Relaxed structures: P-3m1 Ta2C(0001) on P63/mmc Ho(0001)

4 cells of Ta2C(0001) on 3 of Ho(0001), with [2-1-10] along [1-100]; the film is strained by +0.3% and +0.3% in the plane and −0.1% along its normal. The learned potential PET-MAD placed the film on the substrate, for up to three pairs of terminations. DFT then relaxed up to 6 Å on each side of the interface, with the rest of the substrate held and the rest of the film rigid, and the same atoms of each slab alone.

The interface (12 C, 15 Ho and 24 Ta atoms), relaxed in r2SCAN+rVV10:
51
Lattice="0 6.2262 0 -5.3921 -3.1131 0 0 0 40.32" pbc="T T F"
Ho -1.797 1.025 6.936
Ho -3.594 4.138 6.936
Ho 0 4.138 6.936
Ho -5.391 -1.041 9.693
Ho -3.594 2.073 9.693
Ho -1.797 5.186 9.693
Ho -3.595 -2.075 12.566
Ho -1.797 1.038 12.566
Ho 0 4.151 12.566
Ho -3.592 2.076 15.349
Ho 0 2.072 15.348
Ho -1.79 5.184 15.353
Ho -3.578 -1.975 18.226
Ho -5.303 0.961 18.223
Ho -1.905 0.992 18.225
Ta -3.576 -0.039 20.922
Ta -0.847 1.528 20.984
Ta -3.58 3.043 20.98
Ta -0.904 4.652 20.989
C -4.459 -1.596 22.215
C -1.779 -0.024 22.214
C -4.481 1.512 22.213
C -1.776 3.076 22.202
Ta -5.369 -0.039 23.447
Ta -2.679 1.52 23.444
Ta -2.673 4.636 23.446
Ta -5.37 3.077 23.459
Ta -3.571 -0.033 25.89
Ta -0.875 1.524 25.89
Ta -3.571 3.08 25.89
Ta -0.875 4.637 25.89
C -4.47 -1.589 27.14
C -1.774 -0.033 27.14
C -4.47 1.524 27.14
C -1.774 3.08 27.14
Ta -5.368 -0.033 28.39
Ta -2.672 1.524 28.39
Ta -5.368 3.081 28.39
Ta -2.672 4.637 28.39
Ta -3.566 -0.034 30.803
Ta -0.87 1.523 30.803
Ta -3.566 3.079 30.803
Ta -0.87 4.636 30.803
C -4.465 -1.589 32.041
C -1.769 -0.033 32.041
C -4.465 1.524 32.041
C -1.769 3.08 32.041
Ta -5.364 -0.034 33.302
Ta -2.668 1.522 33.302
Ta -5.364 3.079 33.302
Ta -2.668 4.635 33.302

The strained slab of P-3m1 Ta2C(0001) alone (12 C and 24 Ta atoms), relaxed in r2SCAN+rVV10:
36
Lattice="0 6.2262 0 -5.3921 -3.1131 0 0 0 25.6" pbc="T T F"
Ta -3.568 -0.038 6.641
Ta -0.872 1.519 6.641
Ta -3.568 3.075 6.641
Ta -0.872 4.632 6.641
C -4.468 -1.595 7.859
C -1.772 -0.039 7.859
C -4.468 1.518 7.859
C -1.772 3.074 7.859
Ta -5.368 -0.042 9.1
Ta -2.672 1.515 9.1
Ta -5.368 3.071 9.1
Ta -2.672 4.628 9.1
Ta -3.567 -0.037 11.551
Ta -0.872 1.52 11.551
Ta -3.567 3.077 11.551
Ta -0.872 4.633 11.551
C -4.466 -1.593 12.8
C -1.77 -0.036 12.8
C -4.466 1.52 12.8
C -1.77 3.077 12.8
Ta -5.364 -0.036 14.05
Ta -2.668 1.52 14.05
Ta -5.364 3.077 14.05
Ta -2.668 4.634 14.05
Ta -3.562 -0.037 16.464
Ta -0.866 1.519 16.464
Ta -3.562 3.076 16.464
Ta -0.866 4.632 16.464
C -4.462 -1.593 17.702
C -1.766 -0.036 17.702
C -4.462 1.52 17.702
C -1.766 3.077 17.702
Ta -5.361 -0.038 18.962
Ta -2.665 1.519 18.962
Ta -5.361 3.075 18.962
Ta -2.665 4.632 18.962
